Relaxed point defects in CdIn4Sb4Se (R3m)

Each is one defect in a periodic cell, named by the atoms that it adds and removes. Nearby atoms may have rearranged, and its site needn't be the most stable one. Unless it was free, the lattice is the bulk crystal's, which may come from another functional.

One interstitial Sb atom (Cd7In28Sb29Se7, charge -3), relaxed in r2SCAN+rVV10:
71
Lattice="-9.1406 -7.916 0 2.2851 -11.874 0 0 -2.6387 18.5299" pbc="T T T"
Cd -2.27 -4.487 0.067
Sb -2.331 -15.102 0.595
Se -2.115 -9.83 0.645
Se -5.027 -12.844 0.721
Se 0.654 -13.161 0.789
Se -6.94 -16.992 0.934
Se -6.863 -9.196 0.885
Se 0.012 -5.461 0.96
Se -3.564 -6.741 1.529
In -2.516 -8.871 3.116
In -4.711 -13.11 3.278
In 0.126 -13.023 3.317
Sb -2.271 -14.572 3.41
In -6.85 -9.264 3.539
In -6.973 -17.125 3.59
In -4.508 -5.475 3.625
In -0.082 -5.262 3.605
Sb -0.236 -10.433 4.331
Sb -4.642 -18.482 4.44
Sb -4.474 -10.517 4.36
Sb -6.859 -14.467 4.475
Sb -0.033 -2.604 4.468
Sb -2.211 -6.607 4.816
In -2.295 -14.424 6.533
In -4.465 -10.513 7.217
In -0.095 -10.525 7.18
In -4.591 -18.39 7.273
In -6.789 -14.526 7.311
In -0.022 -2.649 7.305
In -2.194 -6.465 7.588
Sb -6.884 -19.748 8.14
Sb -4.389 -15.738 8.129
Sb -6.795 -11.841 8.147
Sb -2.269 -11.996 8.151
Sb -4.561 -7.883 8.178
Sb -2.429 -3.768 8.195
Sb 0.07 -7.938 8.281
In -4.563 -15.825 10.941
In -6.888 -19.756 10.967
In -6.84 -11.856 10.975
In -2.307 -11.839 10.96
In -4.598 -7.89 10.985
In -2.329 -3.892 10.994
In 0.006 -7.896 11.082
Sb -4.563 -13.205 11.946
Sb -6.873 -9.219 11.931
Sb -2.307 -9.224 11.946
Sb -0.02 -5.221 11.919
Sb -2.288 -17.152 11.98
Sb -6.833 -17.135 11.961
Sb -0.014 -13.144 11.97
In -6.892 -17.091 14.78
In -2.315 -17.149 14.826
In -4.618 -13.167 14.777
In -0.039 -13.133 14.792
In -6.931 -9.176 14.756
In -2.326 -9.178 14.762
In -0.056 -5.22 14.752
Sb -4.648 -18.437 15.75
Sb -6.927 -14.456 15.737
Sb -2.302 -14.495 15.705
Sb -4.616 -10.526 15.691
Sb -0.037 -10.5 15.74
Sb -0.022 -2.587 15.747
Sb -2.273 -6.591 15.789
Cd -1.864 -15.079 18.407
Cd -4.474 -11.178 18.376
Cd -6.601 -22.116 18.517
Cd -4.98 -18.126 18.528
Cd -7.257 -14.346 18.512
Cd -0.158 -10.715 18.51

One interstitial Sb atom (Cd7In28Sb29Se7, charge +2, atomic moments summing to 0.5 μB), loosely relaxed in r2SCAN+rVV10:
71
Lattice="-9.1406 -7.916 0 2.2851 -11.874 0 0 -2.6387 18.5299" pbc="T T T"
Cd -2.28 -11.899 0.031
Cd -4.568 -7.913 0.029
Cd -4.577 -15.843 0.102
Cd -6.836 -11.868 0.095
Cd 2.252 -11.9 0.101
Cd -0.016 -7.903 0.115
Cd -2.279 -3.914 0.124
Se -6.891 -17.175 0.847
Se -2.293 -9.252 0.817
Se -6.857 -9.222 0.83
Se -4.56 -5.273 0.831
Se -4.543 -13.218 0.855
Se -0.015 -13.183 0.877
Se 0.007 -5.235 0.853
In -6.887 -17.151 3.486
In -4.565 -13.187 3.494
In -0.026 -13.176 3.521
In -6.871 -9.216 3.478
In -2.309 -9.225 3.463
In -4.588 -5.268 3.478
In -0.012 -5.241 3.497
Sb -6.858 -14.512 4.365
Sb -2.289 -14.526 4.415
Sb -4.578 -10.552 4.386
Sb -0.023 -10.546 4.405
Sb -6.868 -6.591 4.39
Sb -2.289 -6.592 4.374
Sb -0.006 -2.62 4.408
In -4.595 -18.464 7.219
In -6.856 -14.51 7.188
In -2.293 -14.515 7.239
In -4.561 -10.544 7.217
In -0.014 -10.545 7.226
In -2.294 -6.577 7.206
In -0.012 -2.615 7.234
Sb -6.85 -11.88 8.11
Sb -4.573 -7.907 8.131
Sb 0.004 -7.906 8.128
Sb -6.868 -19.786 8.181
Sb -4.575 -15.838 8.162
Sb -2.276 -11.884 8.165
Sb -2.279 -3.959 8.191
In -6.824 -11.893 10.913
In -4.565 -7.918 10.939
In 0.03 -7.909 10.935
In -6.882 -19.82 11
In -4.567 -15.874 10.977
In -2.257 -11.9 10.977
In -2.269 -3.986 11.025
Sb -6.857 -17.181 11.924
Sb -4.548 -13.22 11.877
Sb -6.84 -9.266 11.857
Sb -2.258 -9.239 11.852
Sb -2.304 -17.201 12.009
Sb 0.087 -5.314 11.972
Sb 0.005 -13.198 12.062
Sb -2.227 -4.021 14.403
In -6.869 -9.382 14.643
In -2.379 -9.111 14.634
In -6.864 -17.111 14.721
In -4.445 -13.042 14.658
In -2.725 -17.353 14.869
In -0.013 -12.778 14.926
In 0.354 -5.536 14.859
Sb -2.282 -14.552 15.746
Sb -4.545 -10.479 15.77
Sb -2.378 -6.537 15.831
Sb -0.045 -2.682 15.807
Sb -4.894 -18.728 15.869
Sb -6.469 -14.568 15.855
Sb -0.071 -10.198 15.877

Cd in place of one Se atom (Cd8In28Sb28Se6, charge -2), relaxed in r2SCAN+rVV10:
70
Lattice="-9.1406 -7.916 0 2.2851 -11.874 0 0 -2.6387 18.5299" pbc="T T T"
Cd -6.81 -11.959 0.05
Cd -4.628 -7.94 0.037
Cd -2.311 -11.845 0.055
Cd -2.233 -3.995 0.059
Cd -0.001 -8.035 0.414
Cd -4.563 -16.001 0.474
Se -0.043 -13.257 0.874
Se -4.527 -13.188 0.916
Se -6.839 -9.344 0.909
Se -2.405 -9.247 0.906
Se -4.438 -5.355 0.909
Se 0.02 -5.251 0.911
In -6.867 -16.484 2.22
In -0.015 -13.01 3.538
In -4.661 -13.099 3.569
In -2.191 -9.243 3.56
In -6.871 -9.046 3.573
In -4.639 -5.298 3.566
In 0.056 -5.197 3.569
Sb 0.343 -10.305 4.138
Sb -4.879 -18.214 4.201
Sb -6.856 -14.577 4.439
Sb -2.289 -14.447 4.368
Sb -4.568 -10.446 4.431
Sb -2.27 -6.563 4.417
Sb -0.013 -2.552 4.433
In -4.603 -18.439 7.039
In 0.057 -10.521 6.985
In -2.306 -14.48 7.196
In -4.553 -10.516 7.247
In -2.263 -6.573 7.242
In -6.847 -14.466 7.258
In -0.012 -2.59 7.256
Sb -2.212 -11.833 8.121
Sb -6.849 -19.737 8.17
Sb -4.561 -15.849 8.185
Sb -6.843 -11.83 8.209
Sb 0.028 -7.954 8.154
Sb -4.593 -7.866 8.151
Sb -2.296 -3.933 8.205
In -6.861 -19.765 11.002
In -4.585 -15.842 11.014
In -6.853 -11.852 11.034
In -2.266 -11.857 10.962
In -0.007 -7.983 10.971
In -4.591 -7.898 10.987
In -2.321 -3.934 11.04
Sb -0.005 -5.337 11.861
Sb -6.852 -17.164 12.048
Sb -2.3 -17.162 12.024
Sb -4.545 -13.198 11.952
Sb 0.007 -13.176 12.011
Sb -6.86 -9.221 12.003
Sb -2.299 -9.246 11.988
In -0.014 -5.446 14.666
In -4.575 -13.228 14.798
In -2.287 -9.291 14.848
In -6.852 -17.224 14.905
In -2.328 -17.21 14.876
In -0.005 -13.183 14.869
In -6.872 -9.224 14.855
Sb 0.002 -2.83 15.617
Sb -6.849 -14.559 15.78
Sb -2.285 -14.55 15.798
Sb -4.59 -10.605 15.782
Sb -2.283 -6.649 15.795
Sb -4.582 -18.526 16.026
Sb -0.003 -10.582 15.985
Cd -6.872 -20.147 17.944
Cd 0.004 -3.133 18.401

Cd in place of one Se atom (Cd8In28Sb28Se6, charge +1, atomic moments summing to 0.5 μB), relaxed in r2SCAN+rVV10:
70
Lattice="-9.1406 -7.916 0 2.2851 -11.874 0 0 -2.6387 18.5299" pbc="T T T"
Cd -6.801 -11.935 0.042
Cd -2.253 -11.815 0.041
Cd -4.647 -7.932 0.042
Cd -2.266 -3.964 0.069
Se -0.038 -13.229 0.93
Se -4.51 -13.145 0.946
Se -6.838 -9.319 0.948
Se -2.366 -9.227 0.946
Se -4.509 -5.307 0.924
Se 0.017 -5.223 0.942
In -6.879 -17.102 2.77
In -4.631 -13.197 3.612
In -0.012 -13.145 3.597
In -2.256 -9.27 3.612
In -6.866 -9.169 3.614
In -4.598 -5.296 3.592
In 0.046 -5.286 3.611
Sb -4.721 -18.364 4.33
Sb 0.164 -10.473 4.334
Sb -6.85 -14.684 4.367
Sb -2.287 -14.51 4.452
Sb -4.582 -10.552 4.473
Sb -2.278 -6.61 4.455
Sb -0.001 -2.641 4.47
In -4.606 -18.44 7.191
In -6.856 -14.54 7.219
In 0.035 -10.523 7.188
In -2.284 -14.506 7.277
In -4.572 -10.547 7.297
In -2.281 -6.586 7.281
In -0.004 -2.631 7.294
Sb -6.848 -19.783 8.212
Sb -4.563 -15.836 8.214
Sb -6.85 -11.904 8.191
Sb -2.243 -11.861 8.174
Sb -4.589 -7.899 8.179
Sb 0.01 -7.923 8.215
Sb -2.282 -3.961 8.239
In -6.854 -19.782 11.039
In -4.58 -15.827 11.039
In -6.858 -11.876 11.019
In -2.269 -11.864 11.003
In -4.576 -7.907 11.016
In 0.005 -7.91 11.039
In -2.299 -3.957 11.062
Sb -6.85 -17.158 12.01
Sb -2.294 -17.164 12.006
Sb -4.551 -13.19 11.962
Sb 0.009 -13.196 11.999
Sb -6.846 -9.244 11.984
Sb -2.275 -9.242 11.982
Sb 0.006 -5.28 11.991
In -2.272 -17.167 14.833
In -6.869 -17.093 14.83
In -4.566 -13.191 14.785
In -0.054 -13.234 14.821
In -6.807 -9.267 14.808
In -2.302 -9.218 14.818
In -0.009 -5.3 14.812
Sb -4.6 -18.502 15.783
Sb -6.84 -14.488 15.805
Sb -2.312 -14.542 15.805
Sb -4.542 -10.585 15.802
Sb 0.025 -10.589 15.787
Sb -2.27 -6.607 15.822
Sb 0.009 -2.634 15.762
Cd -6.858 -19.821 18.203
Cd -4.146 -18.238 18.5
Cd -0.419 -10.313 18.512
Cd 0.002 -3.149 18.477

Cd in place of one Se atom (Cd8In28Sb28Se6, charge -1, atomic moments summing to 0.5 μB), relaxed in r2SCAN+rVV10:
70
Lattice="-9.1406 -7.916 0 2.2851 -11.874 0 0 -2.6387 18.5299" pbc="T T T"
Cd -6.826 -11.967 0.043
Cd -2.325 -11.863 0.035
Cd -4.623 -7.939 0.037
Cd -2.279 -3.96 0.052
Cd -4.528 -15.949 0.328
Cd -0.037 -7.953 0.4
Se -4.554 -13.235 0.913
Se -0.043 -13.224 0.882
Se -6.824 -9.354 0.913
Se -2.399 -9.265 0.902
Se -4.478 -5.336 0.905
Se -0.013 -5.218 0.904
In -7.089 -16.613 2.346
In -0.018 -13.036 3.547
In -4.649 -13.097 3.568
In -2.221 -9.231 3.556
In -6.873 -9.033 3.572
In -4.638 -5.28 3.567
In 0.045 -5.179 3.563
Sb -4.88 -18.195 4.17
Sb 0.267 -10.344 4.218
Sb -6.86 -14.563 4.404
Sb -2.292 -14.445 4.387
Sb -4.583 -10.446 4.434
Sb -2.272 -6.553 4.411
Sb -0.005 -2.542 4.434
In -4.619 -18.418 7.035
In 0.046 -10.505 7.068
In -6.855 -14.49 7.238
In -2.295 -14.472 7.217
In -2.277 -6.569 7.238
In -4.561 -10.515 7.253
In -0.009 -2.588 7.254
Sb -2.227 -11.828 8.143
Sb -4.604 -7.863 8.143
Sb -6.842 -19.739 8.174
Sb -4.559 -15.838 8.18
Sb -6.847 -11.851 8.186
Sb 0.01 -7.928 8.183
Sb -2.286 -3.931 8.201
In -6.851 -19.773 11.005
In -4.584 -15.851 11.01
In -6.85 -11.869 11.013
In -2.263 -11.863 10.983
In -0.009 -7.965 11.002
In -4.573 -7.916 10.99
In -2.301 -3.941 11.03
Sb -4.547 -13.209 11.945
Sb 0.003 -5.32 11.904
Sb -6.852 -17.17 12.034
Sb -2.285 -17.167 11.985
Sb 0.017 -13.187 12.006
Sb -2.282 -9.26 12.022
Sb -6.848 -9.237 11.984
In 0.007 -5.425 14.716
In -2.278 -17.203 14.821
In -4.57 -13.238 14.782
In -6.83 -9.228 14.825
In -6.836 -17.22 14.877
In -0.008 -13.21 14.855
In -2.263 -9.305 14.891
Sb 0.025 -2.779 15.655
Sb -6.831 -14.569 15.783
Sb -2.284 -14.565 15.783
Sb -4.574 -10.622 15.787
Sb -2.269 -6.65 15.797
Sb -4.536 -18.509 15.931
Sb 0.06 -10.625 15.999
Cd -6.774 -20.111 17.948
Cd 0.026 -3.156 18.425

Cd in place of one Se atom (Cd8In28Sb28Se6, charge -3, atomic moments summing to 0.5 μB), relaxed in r2SCAN+rVV10:
70
Lattice="-9.1406 -7.916 0 2.2851 -11.874 0 0 -2.6387 18.5299" pbc="T T T"
Cd -6.825 -11.95 0.075
Cd -2.299 -11.862 0.062
Cd -4.605 -7.968 0.075
Cd -2.366 -3.97 0.057
Cd -4.612 -15.89 0.282
Cd -6.859 -19.784 0.499
Cd 0.06 -7.909 0.456
Se -0.111 -13.279 0.912
Se -4.534 -13.197 0.91
Se -6.806 -9.358 0.9
Se -2.356 -9.252 0.908
Se -4.546 -5.348 0.911
Se -0.047 -5.187 0.885
In -7.075 -17.317 1.98
In 0.093 -5.309 3.546
In -4.738 -13.26 3.575
In -0.068 -13.1 3.569
In -2.228 -9.349 3.569
In -6.854 -9.099 3.555
In -4.646 -5.36 3.577
Sb -4.873 -18.273 4.226
Sb -6.895 -14.932 4.181
Sb 0.251 -10.43 4.321
Sb -2.323 -14.531 4.407
Sb -4.608 -10.582 4.431
Sb -2.271 -6.644 4.392
Sb -0.006 -2.633 4.374
In -6.862 -14.517 7.014
In -4.591 -18.448 7.055
In -0.038 -10.553 7.14
In -2.319 -14.527 7.228
In -2.254 -6.614 7.221
In 0.016 -2.593 7.191
In -4.587 -10.553 7.25
Sb -4.591 -7.896 8.147
Sb -2.255 -3.95 8.147
Sb -6.851 -19.758 8.168
Sb -4.611 -15.847 8.165
Sb -6.868 -11.915 8.159
Sb -2.285 -11.894 8.206
Sb 0.052 -7.929 8.187
In -6.842 -19.763 10.99
In -4.591 -15.808 10.993
In -6.854 -11.855 10.995
In -2.276 -11.858 11.031
In -4.58 -7.897 10.978
In 0.017 -7.88 11.015
In -2.237 -3.903 10.97
Sb -2.242 -17.112 11.879
Sb -6.843 -17.149 12.023
Sb -4.563 -13.184 11.997
Sb 0.033 -13.17 12.023
Sb -6.845 -9.226 12.004
Sb -2.272 -9.214 11.973
Sb 0.018 -5.252 12.017
In -2.207 -17.09 14.702
In -4.545 -13.178 14.846
In -2.283 -9.204 14.824
In -6.818 -17.188 14.874
In 0.05 -13.136 14.881
In -6.851 -9.164 14.864
In 0.043 -5.239 14.873
Sb -4.414 -18.389 15.834
Sb -6.809 -14.532 15.807
Sb -2.235 -14.498 15.789
Sb -4.563 -10.543 15.804
Sb -2.259 -6.561 15.79
Sb -0.005 -10.518 15.95
Sb 0.04 -2.608 15.98
Cd -6.807 -19.772 17.642

In in place of one Se atom (Cd7In29Sb28Se6, charge +1), relaxed in r2SCAN+rVV10:
70
Lattice="-9.1406 -7.916 0 2.2851 -11.874 0 0 -2.6387 18.5299" pbc="T T T"
Cd -4.594 -7.959 0.041
Cd -6.824 -11.947 0.057
Cd -2.269 -11.765 0.05
Cd -2.246 -4.004 0.089
Cd 0.026 -7.915 0.436
Se -0.077 -13.253 0.927
Se -6.817 -9.34 0.931
Se -4.49 -5.315 0.906
Se -4.506 -13.111 0.953
Se -2.334 -9.215 0.961
Se 0.026 -5.232 0.953
In -7.308 -16.876 2.676
In -4.7 -13.157 3.622
In -0.076 -13.114 3.593
In -2.354 -9.254 3.623
In -6.954 -9.074 3.588
In -4.702 -5.262 3.577
In -0.03 -5.205 3.616
Sb -4.927 -18.231 4.158
Sb -6.939 -14.608 4.415
Sb 0.049 -10.457 4.387
Sb -2.359 -6.57 4.435
Sb -2.353 -14.472 4.453
Sb -4.692 -10.498 4.473
Sb -0.06 -2.573 4.477
In -4.692 -18.387 7.06
In -0.016 -10.507 7.225
In -6.9 -14.496 7.255
In -2.33 -14.464 7.282
In -4.609 -10.499 7.297
In -2.342 -6.556 7.265
In -0.039 -2.596 7.298
Sb -6.871 -19.749 8.207
Sb -4.602 -15.825 8.203
Sb -6.88 -11.862 8.205
Sb -2.296 -11.828 8.205
Sb -0.044 -7.895 8.214
Sb -4.668 -7.844 8.156
Sb -2.317 -3.925 8.227
In -6.843 -19.773 11.034
In -4.593 -15.853 11.032
In -6.848 -11.878 11.028
In -2.264 -11.87 11.033
In -4.553 -7.926 11.018
In -0.016 -7.943 11.03
In -2.287 -3.927 11.048
Sb 0.008 -5.301 11.946
Sb -6.863 -17.165 12.036
Sb -2.27 -17.164 11.957
Sb -4.547 -13.215 11.961
Sb 0.031 -13.181 12.029
Sb -6.836 -9.244 11.986
Sb -2.261 -9.267 12.066
In 0.069 -5.411 14.744
In -2.137 -17.171 14.763
In -4.508 -13.26 14.777
In -6.73 -9.3 14.806
In -6.85 -17.159 14.864
In 0.015 -13.207 14.86
In -2.197 -9.295 14.935
Sb -4.473 -18.486 15.709
Sb 0.063 -2.741 15.698
Sb -2.233 -14.573 15.81
Sb -6.776 -14.542 15.817
Sb -4.487 -10.653 15.811
Sb -2.196 -6.644 15.838
Sb 0.14 -10.649 16.061
In -6.448 -20.063 17.893
Cd -3.938 -18.096 18.406
Cd -0.016 -3.433 18.383

In in place of one Se atom (Cd7In29Sb28Se6, charge -1), loosely relaxed in r2SCAN+rVV10:
70
Lattice="-9.1406 -7.916 0 2.2851 -11.874 0 0 -2.6387 18.5299" pbc="T T T"
Cd -6.79 -11.97 0.024
Cd -2.285 -11.824 0.033
Cd -4.587 -7.935 0.014
Cd -2.233 -4.009 0.036
Cd 0.042 -7.98 0.381
Cd -4.503 -15.926 0.508
Se -0.03 -13.26 0.854
Se -4.5 -13.174 0.918
Se -6.8 -9.356 0.894
Se -2.355 -9.225 0.892
Se -4.426 -5.35 0.909
Se 0.034 -5.247 0.902
In -6.826 -16.521 2.457
In 0.004 -13.02 3.514
In -2.183 -9.211 3.54
In -4.604 -13.053 3.568
In -6.868 -9.05 3.553
In -4.609 -5.286 3.567
In 0.034 -5.157 3.552
Sb -4.827 -18.225 4.226
Sb 0.32 -10.317 4.152
Sb -6.84 -14.468 4.432
Sb -2.268 -14.44 4.369
Sb -4.549 -10.41 4.432
Sb -2.252 -6.547 4.426
Sb -0.005 -2.532 4.442
In 0.058 -10.511 7.002
In -4.606 -18.432 7.064
In -2.297 -14.47 7.197
In -6.849 -14.501 7.268
In -4.556 -10.506 7.251
In -2.276 -6.56 7.251
In -0.018 -2.593 7.268
Sb -2.216 -11.825 8.113
Sb -6.852 -19.738 8.168
Sb -4.547 -15.844 8.185
Sb -6.844 -11.849 8.181
Sb -4.599 -7.86 8.158
Sb 0.008 -7.948 8.153
Sb -2.304 -3.929 8.22
In -6.875 -19.777 11
In -4.595 -15.839 11.017
In -6.864 -11.851 11.012
In -2.275 -11.854 10.957
In -0.018 -7.985 10.971
In -4.613 -7.884 10.994
In -2.344 -3.941 11.061
Sb -0.014 -5.335 11.847
Sb -4.561 -13.193 11.936
Sb -6.864 -17.171 12.025
Sb -0.01 -13.177 12.009
Sb -6.87 -9.226 11.998
Sb -2.319 -9.241 11.968
Sb -2.325 -17.164 12.054
In -0.036 -5.473 14.646
In -4.607 -13.239 14.775
In -2.32 -9.31 14.815
In -6.891 -9.24 14.849
In -6.895 -17.234 14.869
In -2.355 -17.226 14.91
In -0.039 -13.184 14.862
Sb -0.03 -2.845 15.561
Sb -6.871 -14.576 15.76
Sb -2.318 -14.557 15.786
Sb -4.609 -10.62 15.765
Sb -2.303 -6.678 15.78
Sb -4.654 -18.544 16.039
Sb -0.037 -10.578 15.959
In -6.796 -20.182 18.2
Cd 0.034 -3.319 18.293

In in place of one Se atom (Cd7In29Sb28Se6, charge -3), loosely relaxed in r2SCAN+rVV10:
70
Lattice="-9.1406 -7.916 0 2.2851 -11.874 0 0 -2.6387 18.5299" pbc="T T T"
Cd -6.809 -11.937 0.005
Cd -2.242 -11.799 0.004
Cd -4.617 -7.941 0.015
Cd -0.017 -7.86 0.243
Cd -4.532 -15.775 0.26
Cd -0.037 -0.088 0.319
Se -0.1 -13.299 0.878
Se -4.481 -13.1 0.891
Se -6.811 -9.355 0.873
Se -2.351 -9.197 0.884
Se -4.501 -5.333 0.877
Se -0.012 -5.185 0.881
In -6.888 -17.132 2.578
In -4.672 -13.198 3.53
In -0.065 -13.122 3.517
In -2.238 -9.289 3.527
In -6.843 -9.139 3.509
In -4.606 -5.337 3.517
In 0.074 -5.268 3.526
Sb -4.744 -18.348 4.314
Sb -6.863 -14.721 4.336
Sb 0.177 -10.466 4.328
Sb -2.318 -14.531 4.389
Sb -4.579 -10.55 4.427
Sb -2.257 -6.612 4.396
Sb -0.005 -2.606 4.373
In -4.586 -18.463 7.123
In -6.858 -14.481 7.143
In -0.032 -10.573 7.138
In -2.321 -14.526 7.209
In -4.571 -10.548 7.242
In -2.264 -6.601 7.224
In 0.013 -2.598 7.193
Sb -2.266 -3.944 8.142
Sb -6.858 -19.77 8.178
Sb -4.597 -15.85 8.183
Sb -6.858 -11.87 8.191
Sb -2.283 -11.902 8.198
Sb -4.583 -7.901 8.155
Sb 0.038 -7.948 8.153
In -6.857 -19.783 11.006
In -4.596 -15.827 11.012
In -2.285 -11.887 11.032
In -6.858 -11.845 11.026
In -4.615 -7.9 10.978
In 0.01 -7.943 10.974
In -2.261 -3.907 10.967
Sb -2.249 -17.125 11.892
Sb -2.309 -9.227 11.901
Sb 0.003 -5.309 11.906
Sb -6.853 -17.169 12.023
Sb -4.575 -13.2 11.997
Sb 0.022 -13.186 12.031
Sb -6.863 -9.228 12.036
In -2.257 -17.14 14.721
In -2.306 -9.226 14.733
In 0.006 -5.282 14.736
In -6.84 -17.226 14.885
In -4.569 -13.196 14.851
In 0.063 -13.154 14.899
In -6.919 -9.207 14.908
Sb -6.854 -14.552 15.746
Sb -2.245 -14.522 15.748
Sb -2.266 -6.603 15.727
Sb -4.454 -18.425 15.84
Sb -4.575 -10.548 15.754
Sb -0.078 -10.504 15.839
Sb 0.005 -2.751 15.874
In -6.832 -19.836 18.366
Cd -2.309 -6.635 18.521

In in place of one Se atom (Cd7In29Sb28Se6, charge -2, atomic moments summing to 0.5 μB), loosely relaxed in r2SCAN+rVV10:
70
Lattice="-9.1406 -7.916 0 2.2851 -11.874 0 0 -2.6387 18.5299" pbc="T T T"
Cd -6.791 -11.93 0.013
Cd -2.217 -11.797 0.005
Cd -4.562 -7.948 0.006
Cd 0.075 -7.873 0.3
Cd -9.101 -7.951 0.407
Se -0.053 -13.251 0.892
Se -4.458 -13.121 0.872
Se -6.76 -9.349 0.879
Se -2.3 -9.207 0.895
Se -4.446 -5.316 0.858
Se 0.01 -5.184 0.875
In -7.265 -17.398 2.658
In -4.715 -13.276 3.512
In -0.113 -13.229 3.534
In -2.345 -9.308 3.537
In -6.869 -9.148 3.518
In -4.653 -5.364 3.502
In 0.056 -5.298 3.522
Sb -4.816 -18.346 4.26
Sb -6.916 -14.835 4.257
Sb -2.373 -14.587 4.414
Sb -4.653 -10.62 4.428
Sb -0.034 -10.602 4.445
Sb -2.295 -6.63 4.387
Sb -0.021 -2.638 4.37
In -4.594 -18.449 7.083
In -6.861 -14.518 7.076
In -2.325 -14.527 7.235
In -4.588 -10.55 7.247
In -2.288 -6.603 7.218
In 0.009 -2.607 7.188
In -0.019 -10.553 7.265
Sb -4.603 -7.901 8.15
Sb -2.265 -3.946 8.139
Sb -6.833 -19.78 8.182
Sb -4.611 -15.852 8.176
Sb -6.868 -11.909 8.157
Sb -2.298 -11.899 8.211
Sb 0.024 -7.906 8.179
In -6.854 -19.775 11.011
In -4.617 -15.822 11.008
In -6.873 -11.863 10.994
In -2.295 -11.882 11.042
In -4.613 -7.901 10.987
In -0.009 -7.899 11.007
In -2.245 -3.903 10.962
Sb -2.25 -17.11 11.851
Sb -2.305 -9.226 11.934
Sb -6.874 -17.157 12.014
Sb -4.587 -13.197 11.987
Sb 0.022 -13.178 12.022
Sb -6.866 -9.244 12.011
Sb 0.001 -5.272 11.978
In -2.183 -17.073 14.665
In -4.564 -13.184 14.833
In -2.273 -9.213 14.771
In 0.015 -5.206 14.822
In -6.876 -17.168 14.867
In 0.063 -13.127 14.88
In -6.892 -9.211 14.874
Sb -4.429 -18.38 15.635
Sb -2.236 -14.49 15.747
Sb -2.257 -6.577 15.734
Sb -6.847 -14.515 15.763
Sb -4.557 -10.538 15.753
Sb -0.04 -10.511 15.902
Sb 0.009 -2.641 15.959
Cd -4.213 -18.29 18.448
In -6.584 -19.715 18.492
Cd -2.253 -6.587 18.522

In in place of one Sb atom (Cd7In29Sb27Se7, charge -2), relaxed in r2SCAN+rVV10:
70
Lattice="-9.1406 -7.916 0 2.2851 -11.874 0 0 -2.6387 18.5299" pbc="T T T"
Cd -4.59 -15.818 0.045
Cd -6.852 -11.89 0.024
Cd -2.262 -11.852 0.019
Cd -9.129 -7.946 0.019
Cd 0.023 -7.907 0.028
Cd -2.309 -3.963 0.028
Cd -4.574 -7.921 0.055
Se -6.854 -17.208 0.803
Se -4.522 -13.166 0.801
Se -0.029 -5.257 0.802
Se 0.004 -13.202 0.861
Se -6.844 -9.262 0.882
Se -2.266 -9.216 0.875
Se -4.59 -5.284 0.88
In -6.889 -17.055 3.48
In -4.676 -13.219 3.478
In -0.025 -13.197 3.517
In -6.813 -9.282 3.549
In -2.258 -9.138 3.536
In -4.641 -5.286 3.544
In 0.121 -5.295 3.479
In -6.842 -14.532 4.396
Sb -2.311 -14.507 4.38
Sb -4.479 -10.573 4.391
Sb 0.001 -10.569 4.385
Sb -6.919 -6.647 4.382
Sb -2.271 -6.495 4.385
Sb -0.009 -2.641 4.385
In -6.859 -14.507 7.118
In -4.572 -18.443 7.208
In -2.303 -14.523 7.209
In -4.589 -10.55 7.217
In -0.014 -10.53 7.213
In -2.267 -6.598 7.214
In 0.024 -2.632 7.214
Sb -6.852 -19.786 8.175
Sb -4.585 -15.824 8.209
Sb -6.845 -11.901 8.207
Sb -2.283 -11.884 8.177
Sb -4.564 -7.913 8.174
Sb 0.028 -7.909 8.211
Sb -2.272 -3.956 8.172
In -6.854 -19.776 10.999
In -4.561 -15.834 11.016
In -2.289 -11.874 11.001
In -6.855 -11.848 11.016
In -4.574 -7.909 11.002
In -0.026 -7.924 11.019
In -2.286 -3.954 10.997
Sb -6.852 -17.15 11.98
Sb -2.269 -17.158 11.986
Sb -4.565 -13.198 11.979
Sb 0.013 -13.197 11.966
Sb -2.297 -9.252 11.996
Sb -6.85 -9.225 11.994
Sb 0.008 -5.284 11.967
In -6.856 -17.143 14.812
In -2.29 -17.142 14.815
In -4.568 -13.185 14.811
In 0.011 -13.183 14.798
In -6.859 -9.225 14.827
In -2.3 -9.235 14.828
In -0.007 -5.282 14.796
Sb -4.564 -18.47 15.786
Sb -6.848 -14.512 15.767
Sb -2.264 -14.506 15.763
Sb -4.572 -10.565 15.798
Sb 0.006 -10.558 15.768
Sb -2.287 -6.6 15.772
Sb 0.008 -2.659 15.763
